Relaxed structures from a DFT study of an N dangling bond (backed by two Si and one Ga) near the interface of Si3N4 on the polar faces of Al0.25Ga0.75N

They can include metastable forms and reference structures, such as a clean host or a free molecule. Learned potentials proposed many of the starting structures, and made any amorphous part.

A periodic cell (Al20Ga55H20N146Si50, net moment 1 μB), relaxed in HSE06:
291
Lattice="11.4786 0 0 -0.4415 11.4701 0 -0.3003 -0.2072 23.7841" pbc="T T T"
H 7.298 10.317 0.02
N 10.198 1.202 0.473
N 0.04 6.632 0.532
N 9.174 4.409 0.676
N 6.992 1.98 0.8
N 3.832 2.715 0.83
N 0.751 3.523 0.834
N 6.089 5.026 0.762
N 2.124 8.901 0.845
N 10.564 9.682 0.828
N 4.305 11.077 0.77
N 8.306 7.373 0.919
N 5.245 8.042 0.915
N 1.637 0.417 0.957
N 3.1 5.807 0.962
N 7.472 10.421 1.007
Ga 8.744 2.498 1.242
Ga 10.141 7.859 1.333
Al 9.253 10.971 1.319
Ga 6.539 0.274 1.422
Ga 3.364 0.894 1.435
Al 0.406 1.679 1.355
Ga 5.688 3.191 1.396
Ga 10.952 4.873 1.392
Ga 7.834 5.574 1.44
Ga 1.788 7.051 1.373
Al 0.84 10.19 1.424
Ga 2.579 4.095 1.456
Al 4.764 6.269 1.453
Ga 6.989 8.631 1.544
Ga 3.902 9.33 1.496
N 9.23 10.938 3.236
N 0.36 1.757 3.272
N 8.794 2.516 3.252
N 10.966 4.847 3.306
N 10.104 7.841 3.293
N 0.863 10.076 3.331
N 6.529 0.205 3.37
N 3.496 0.955 3.382
N 5.663 3.322 3.355
N 2.577 4.054 3.403
N 7.827 5.547 3.364
N 4.829 6.329 3.374
N 1.734 7.113 3.37
N 3.9 9.322 3.421
N 6.951 8.614 3.452
Ga 1.689 0.448 3.916
Ga 10.1 1.243 3.941
Ga 7 2.013 3.926
Ga 9.205 4.287 3.949
Al 3.043 5.83 3.918
Ga 10.549 9.647 3.931
Ga 3.905 2.755 3.988
Ga 0.805 3.521 3.963
Al 6.091 5.056 3.973
Ga -0.031 6.608 3.991
Ga 8.333 7.341 3.977
Al 5.218 8.079 4.014
Al 2.141 8.854 3.998
Ga 7.456 10.435 3.969
Ga 4.347 11.144 4.035
N 3.002 5.842 5.847
N 1.698 0.461 5.891
N 10.101 1.227 5.893
N 6.991 1.957 5.9
N 3.898 2.749 5.93
N 0.778 3.544 5.919
N 9.255 4.3 5.899
N 6.11 5.042 5.859
N -0.029 6.558 5.941
N 8.338 7.36 5.913
N 5.196 8.129 5.894
N 2.168 8.852 5.899
N 10.539 9.651 5.882
N 7.426 10.455 5.921
N 4.372 11.129 5.986
Al 6.552 0.212 6.532
Ga 8.766 2.498 6.511
Ga 5.672 3.258 6.531
Ga 2.572 4.051 6.52
Al 10.986 4.801 6.522
Ga 7.877 5.557 6.496
Ga 4.777 6.319 6.514
Al 1.725 7.093 6.489
Ga 10.116 7.873 6.533
Ga 6.979 8.644 6.504
Al 3.898 9.364 6.524
Ga 0.835 10.146 6.547
Ga 9.215 10.917 6.542
Ga 3.457 0.963 6.564
Ga 0.389 1.737 6.556
N 6.543 0.214 8.437
N 10.995 4.789 8.417
N 7.831 5.552 8.432
N 1.73 7.094 8.38
N 6.95 8.625 8.448
N 3.927 9.328 8.415
N 3.429 0.998 8.528
N 0.422 1.699 8.528
N 8.762 2.501 8.453
N 5.635 3.283 8.489
N 2.616 4.007 8.481
N 4.831 6.314 8.474
N 10.109 7.91 8.474
N 0.851 10.19 8.52
N 9.218 10.914 8.493
Ga 9.203 4.309 9.027
Al 6.11 5.032 9.05
Ga -0.035 6.602 9.024
Ga 8.318 7.358 9.016
Al 5.228 8.088 9.028
Ga 10.092 1.234 9.111
Ga 6.986 1.999 9.088
Al 3.902 2.757 9.102
Ga 0.847 3.515 9.129
Ga 3.025 5.814 9.089
Ga 2.158 8.856 9.108
Ga 7.436 10.407 9.085
Ga 4.318 11.131 9.066
Al 1.722 0.452 9.168
Ga 10.564 9.693 9.19
N 9.198 4.313 10.95
N 6.131 4.999 10.944
N -0.015 6.641 10.947
N 8.346 7.381 10.924
N 5.216 8.083 10.917
N 3.907 2.764 11.003
N 2.968 5.841 11.036
N 7.444 10.408 11.049
N 4.278 11.044 11.011
N 1.694 0.452 11.093
N 10.074 1.295 11.053
N 7.041 1.98 11.057
N 0.824 3.498 11.125
N 2.182 8.805 11.076
N 10.565 9.751 11.208
Ga 10.97 4.865 11.524
Ga 6.482 0.166 11.584
Al 0.358 1.711 11.644
Al 8.789 2.578 11.577
Ga 5.674 3.228 11.626
Ga 7.865 5.62 11.58
Ga 4.786 6.27 11.557
Ga 10.101 7.898 11.604
Ga 6.987 8.595 11.566
Al 3.93 9.26 11.599
Ga 3.484 0.964 11.703
Al 1.671 7.07 11.674
Ga 2.607 4.058 11.78
Ga 9.151 11.022 11.771
Ga 0.946 10.115 11.868
H 0.235 1.52 13.223
H 3.744 1.111 13.286
N 6.136 0.05 13.429
N 8.918 2.967 13.381
N 10.794 5.2 13.451
N 8.072 5.778 13.494
N 5.009 6.104 13.456
N 1.387 7.153 13.546
N 9.987 7.81 13.494
N 6.973 8.282 13.454
N 4.053 8.688 13.554
N 8.943 0.087 13.715
N 5.58 3.144 13.736
N 2.952 4.278 13.657
N 1.567 9.83 13.812
H 6.549 3.408 13.943
H -0.024 4.534 13.876
Si 9.148 4.58 13.929
Si 8.391 7.418 14.007
Si 5.485 7.615 14.042
H 4.251 9.616 13.957
Si -0.22 6.84 14.113
Si 4.55 4.654 14.217
H 0.449 2.652 14.303
Si 2.374 8.347 14.312
Si 5.621 1.374 14.47
Si 6.966 11.198 14.528
Si 8.826 1.754 14.567
N 0.554 3.394 15.004
Si 2.173 3.907 15.122
Si 0.872 10.6 15.1
N 7.262 1.4 15.196
N 1.511 0.803 15.369
N 10.651 10.649 15.52
N 9.205 4.326 15.595
N 3.366 2.74 15.702
N 8.455 7.848 15.716
N 4.659 0.474 15.761
N 10.091 1.85 15.754
N 5.678 7.657 15.754
N 6.583 10.175 15.8
N 4.695 4.834 15.949
N -0.391 6.789 15.866
Si 10.617 3.465 16.021
N 2.799 8.049 16.003
Si -0.126 0.798 16.11
Si 3.01 1.179 16.134
H 9.04 5.112 16.208
N 1.941 5.255 16.252
Si 7.029 8.582 16.296
Si 9.8 7.582 16.748
Si 4.361 7.934 16.747
N 1.266 10.02 16.74
Si 4.524 3.342 16.841
Si 5.26 10.87 16.784
H 6.411 2.059 16.931
Si 0.486 5.752 17.004
Si 3.433 5.395 17.056
Si -0.386 10.202 17.139
Si 2.493 9.165 17.439
N 4.228 9.581 17.374
N 11.064 4.216 17.466
N 5.677 2.358 17.581
H 6.806 6.055 17.698
N -0.164 0.317 17.846
N 2.58 1.355 17.781
N 10.29 8.915 17.788
N 9.397 6.431 17.943
N 6.833 0.121 18.036
N 4.045 6.705 17.951
N 7.072 8.768 18.01
N 3.487 4.005 18.058
H 2 0.629 18.172
N 0.598 6.748 18.438
H 8.736 2.149 18.53
Si 7.927 5.996 18.651
Si 7.36 10.362 18.732
Si 2.668 2.728 18.793
Si 10.057 3.894 18.903
Si 5.893 1.284 19.012
N 9.644 2.213 18.978
N 8.351 4.433 19.199
Si 10.564 6.516 19.227
N 2.103 8.848 19.18
Si 10.357 0.687 19.268
N 8.969 10.674 19.353
Si 10.102 9.3 19.485
Si 6.495 8.125 19.572
Si 4.266 6.282 19.671
N 4.974 -0.065 19.812
N 1.299 3.032 19.825
Si 1.598 7.268 19.784
N 10.929 4.98 19.931
N 3.815 2.292 19.972
N 5.417 4.909 20.026
N 2.557 5.864 20.124
N 7.493 6.862 20.103
N 4.888 7.927 20.121
N 6.393 2.488 20.224
N 9.892 7.777 20.169
N 6.634 9.754 20.172
Si 7.1 4.058 20.294
N 2.133 0.322 20.357
N -0.032 9.892 20.435
Si 1.713 10.065 20.42
Si 1.123 4.66 20.466
Si 4.889 3.37 20.609
Si 3.766 0.732 20.654
Si 4.778 9.742 20.652
Si 1.123 1.601 20.904
N 10.984 0.937 20.994
H -0.389 10.704 20.951
Si 8.688 7.375 21.32
H 0.145 8.223 21.347
N 0.692 7.364 21.397
N 3.135 9.891 21.517
Si 7.257 10.091 21.768
N 8.371 0.275 22.022
N 7.343 4.324 22.033
N 0.77 4.829 22.18
N 9.542 6.029 22.212
N 8.194 8.741 22.177
H 7.566 0.822 22.343
N 4.062 0.941 22.331
N 4.503 3.643 22.265
N 5.526 10.148 22.255
Si 9.809 1.254 22.375
N 1.663 2.296 22.394
N 10.105 3.034 22.382
H 5.458 6.138 22.392
Si -0.171 6.239 22.491
Si 8.954 4.405 22.687
Si 5.759 4.749 22.791
Si 4.048 10.828 22.804
Si 3.417 2.412 22.894
Si 0.365 3.349 22.894
H 1.893 8.683 23.61
H 10.217 9.459 23.59
H 7.953 7.331 23.694
H 4.975 7.887 23.68

A periodic cell (Al20Ga55H20N146Si50, charge +1), relaxed in HSE06:
291
Lattice="11.4786 0 0 -0.4415 11.4701 0 -0.3003 -0.2072 23.7841" pbc="T T T"
H 7.292 10.308 0.019
N 10.2 1.202 0.469
N 0.041 6.632 0.533
N 9.174 4.41 0.676
N 6.991 1.98 0.794
N 3.833 2.716 0.828
N 0.753 3.523 0.833
N 6.088 5.026 0.762
N 2.124 8.901 0.845
N 10.563 9.681 0.826
N 4.304 11.08 0.764
N 8.305 7.372 0.92
N 5.244 8.042 0.915
N 1.637 0.418 0.956
N 3.098 5.806 0.969
N 7.47 10.42 1.004
Ga 8.741 2.499 1.246
Ga 10.139 7.859 1.338
Al 9.251 10.968 1.319
Ga 6.541 0.275 1.425
Ga 3.365 0.895 1.44
Al 0.403 1.68 1.359
Ga 5.69 3.19 1.402
Ga 10.951 4.872 1.397
Ga 7.834 5.574 1.446
Ga 1.784 7.055 1.381
Al 0.838 10.188 1.425
Ga 2.577 4.09 1.463
Al 4.767 6.27 1.459
Ga 6.988 8.63 1.549
Ga 3.901 9.332 1.496
N 9.226 10.935 3.234
N 0.358 1.754 3.272
N 8.791 2.514 3.251
N 10.963 4.844 3.308
N 10.102 7.838 3.295
N 0.861 10.075 3.33
N 6.526 0.203 3.37
N 3.492 0.954 3.383
N 5.661 3.319 3.357
N 2.575 4.053 3.406
N 7.824 5.544 3.367
N 4.824 6.326 3.376
N 1.733 7.11 3.373
N 3.897 9.32 3.42
N 6.947 8.61 3.455
Ga 1.685 0.445 3.922
Ga 10.096 1.239 3.942
Ga 6.998 2.01 3.932
Al 3.04 5.827 3.928
Ga 10.545 9.646 3.933
Ga 3.904 2.752 3.993
Ga 0.801 3.518 3.968
Ga 9.201 4.284 3.953
Al 6.088 5.052 3.978
Ga -0.035 6.605 3.997
Ga 8.33 7.339 3.982
Al 5.215 8.077 4.018
Al 2.139 8.853 4
Ga 7.453 10.432 3.972
Ga 4.345 11.141 4.037
N 1.692 0.456 5.894
N 10.095 1.223 5.892
N 6.986 1.953 5.903
N 3.893 2.745 5.934
N 0.774 3.54 5.922
N 9.25 4.295 5.902
N 6.105 5.037 5.864
N 2.997 5.837 5.854
N -0.033 6.554 5.946
N 8.334 7.355 5.917
N 5.19 8.123 5.897
N 2.162 8.846 5.902
N 10.533 9.647 5.882
N 7.421 10.45 5.921
N 4.367 11.124 5.987
Al 6.547 0.207 6.534
Ga 8.762 2.491 6.515
Ga 5.668 3.252 6.536
Ga 2.567 4.045 6.524
Al 10.98 4.797 6.524
Ga 7.873 5.553 6.499
Ga 4.772 6.315 6.518
Al 1.72 7.088 6.495
Ga 10.111 7.871 6.537
Ga 6.975 8.641 6.507
Al 3.893 9.36 6.526
Ga 0.827 10.14 6.55
Ga 9.209 10.913 6.545
Ga 3.451 0.957 6.564
Ga 0.381 1.732 6.558
N 6.535 0.207 8.437
N 10.989 4.784 8.423
N 7.824 5.545 8.436
N 1.725 7.085 8.389
N 3.919 9.321 8.418
N 3.421 0.992 8.529
N 0.413 1.694 8.528
N 8.756 2.492 8.457
N 5.629 3.275 8.499
N 2.609 3.999 8.492
N 4.822 6.306 8.483
N 10.103 7.906 8.479
N 6.943 8.619 8.451
N 0.84 10.182 8.523
N 9.209 10.91 8.492
Ga 9.195 4.299 9.027
Al 6.106 5.024 9.049
Ga -0.045 6.598 9.025
Ga 8.311 7.354 9.013
Al 5.222 8.083 9.026
Ga 10.084 1.223 9.123
Ga 6.983 1.985 9.09
Al 3.896 2.745 9.099
Ga 0.835 3.506 9.124
Ga 3.019 5.805 9.089
Ga 2.149 8.852 9.105
Ga 7.43 10.404 9.094
Ga 4.312 11.127 9.065
Al 1.712 0.445 9.161
Ga 10.548 9.695 9.202
N 8.338 7.372 10.925
N 5.206 8.071 10.92
N 3.901 2.749 11.013
N 9.19 4.304 10.951
N 6.126 4.992 10.953
N -0.021 6.634 10.953
N 7.429 10.402 11.047
N 4.263 11.037 11.007
N 1.678 0.44 11.084
N 10.073 1.291 11.057
N 7.035 1.968 11.066
N 0.82 3.493 11.136
N 2.965 5.823 11.06
N 2.172 8.793 11.081
N 10.543 9.753 11.217
Ga 10.955 4.859 11.521
Ga 4.788 6.265 11.544
Ga 6.473 0.152 11.604
Al 0.346 1.698 11.641
Al 8.788 2.563 11.587
Ga 5.676 3.213 11.603
Ga 7.866 5.613 11.573
Ga 10.092 7.903 11.593
Ga 6.984 8.598 11.552
Al 3.921 9.258 11.589
Ga 3.463 0.938 11.707
Ga 2.605 4.03 11.742
Al 1.661 7.063 11.669
Ga 0.918 10.105 11.843
Ga 9.113 11.041 11.866
H 0.276 1.535 13.235
H 3.62 1.104 13.289
N 6.051 0.004 13.436
N 8.924 2.966 13.385
N 6.966 8.274 13.447
N 10.775 5.202 13.451
N 8.055 5.777 13.499
N 4.998 6.09 13.465
N 9.984 7.794 13.488
N 1.401 7.119 13.561
N 4.05 8.672 13.556
N 8.933 0.084 13.666
N 2.993 4.244 13.717
N 5.581 3.125 13.768
N 1.554 9.797 13.821
H 6.567 3.358 13.942
H -0.051 4.526 13.868
Si 9.13 4.567 13.939
H 4.262 9.612 13.931
Si 8.387 7.42 14.008
Si 5.484 7.622 14.043
Si -0.23 6.827 14.116
Si 4.62 4.632 14.245
H 0.455 2.676 14.3
Si 2.385 8.335 14.319
Si 7.002 11.18 14.428
Si 5.676 1.336 14.465
Si 8.858 1.652 14.478
N 0.534 3.42 15.006
Si 0.881 10.581 15.112
N 7.277 1.373 15.164
Si 2.112 3.973 15.177
N 1.522 0.797 15.366
N 9.191 4.347 15.61
N 10.682 10.621 15.555
N 10.088 1.844 15.732
N 8.464 7.862 15.713
N 4.661 0.521 15.769
N 3.292 2.806 15.763
N 5.695 7.647 15.753
N 6.58 10.181 15.755
N -0.388 6.802 15.87
Si 10.583 3.459 16.024
N 4.716 4.835 15.966
N 2.817 8.043 16.013
Si -0.155 0.779 16.095
Si 3.033 1.162 16.09
H 9.066 5.153 16.204
N 1.94 5.297 16.279
Si 7.038 8.605 16.281
Si 4.387 7.946 16.747
Si 9.807 7.606 16.752
N 1.317 10.05 16.757
Si 5.295 10.883 16.757
H 6.426 2.066 16.915
Si 4.565 3.37 16.879
Si 0.461 5.769 17.023
Si 3.441 5.428 17.073
Si -0.338 10.21 17.167
N 4.251 9.598 17.355
N 11.063 4.219 17.462
Si 2.525 9.174 17.457
N 5.698 2.361 17.575
N 2.561 1.393 17.743
H 6.818 6.062 17.69
N 10.326 8.922 17.801
N -0.122 0.338 17.855
N 9.408 6.45 17.947
N 6.85 0.131 18.023
H 1.751 0.812 17.974
N 4.072 6.722 17.957
N 7.081 8.782 17.998
N 3.499 4.021 18.056
H 8.757 2.15 18.494
N 0.601 6.756 18.451
Si 7.936 6.006 18.646
Si 7.374 10.371 18.725
Si 2.674 2.747 18.806
Si 10.06 3.901 18.904
Si 5.914 1.282 19.015
N 9.652 2.219 18.968
N 8.36 4.442 19.195
Si 10.566 6.528 19.242
N 2.12 8.851 19.181
Si 10.369 0.698 19.273
N 8.984 10.685 19.341
Si 10.113 9.309 19.493
Si 6.51 8.139 19.567
Si 4.285 6.296 19.686
N 4.99 -0.061 19.8
N 1.315 3.044 19.825
Si 1.606 7.275 19.792
N 3.848 2.289 19.936
N 10.935 4.985 19.931
N 5.425 4.91 20.015
N 2.571 5.869 20.117
N 7.5 6.87 20.097
N 4.902 7.94 20.122
N 6.409 2.493 20.218
N 9.896 7.79 20.181
N 6.649 9.766 20.166
N 2.145 0.341 20.32
Si 7.116 4.065 20.295
N -0.017 9.902 20.434
Si 1.724 10.08 20.407
Si 1.126 4.672 20.473
Si 3.778 0.732 20.641
Si 4.906 3.37 20.609
Si 4.792 9.752 20.651
Si 1.13 1.605 20.903
N 10.993 0.945 20.991
H -0.375 10.711 20.954
Si 8.69 7.381 21.327
N 0.701 7.365 21.398
H 0.158 8.227 21.351
N 3.142 9.914 21.502
Si 7.265 10.101 21.769
N 8.377 0.284 22.014
N 7.347 4.33 22.031
N 0.777 4.833 22.183
N 9.546 6.033 22.21
N 8.194 8.748 22.177
N 5.531 10.161 22.247
H 7.574 0.83 22.344
N 4.067 0.951 22.316
N 4.504 3.646 22.256
Si 9.812 1.259 22.382
N 1.669 2.3 22.388
N 10.11 3.039 22.379
H 5.456 6.136 22.386
Si -0.167 6.242 22.499
Si 8.958 4.408 22.691
Si 5.761 4.75 22.795
Si 4.053 10.84 22.802
Si 3.421 2.416 22.895
Si 0.367 3.351 22.896
H 1.89 8.68 23.609
H 10.215 9.455 23.589
H 7.949 7.327 23.696
H 4.976 7.885 23.68
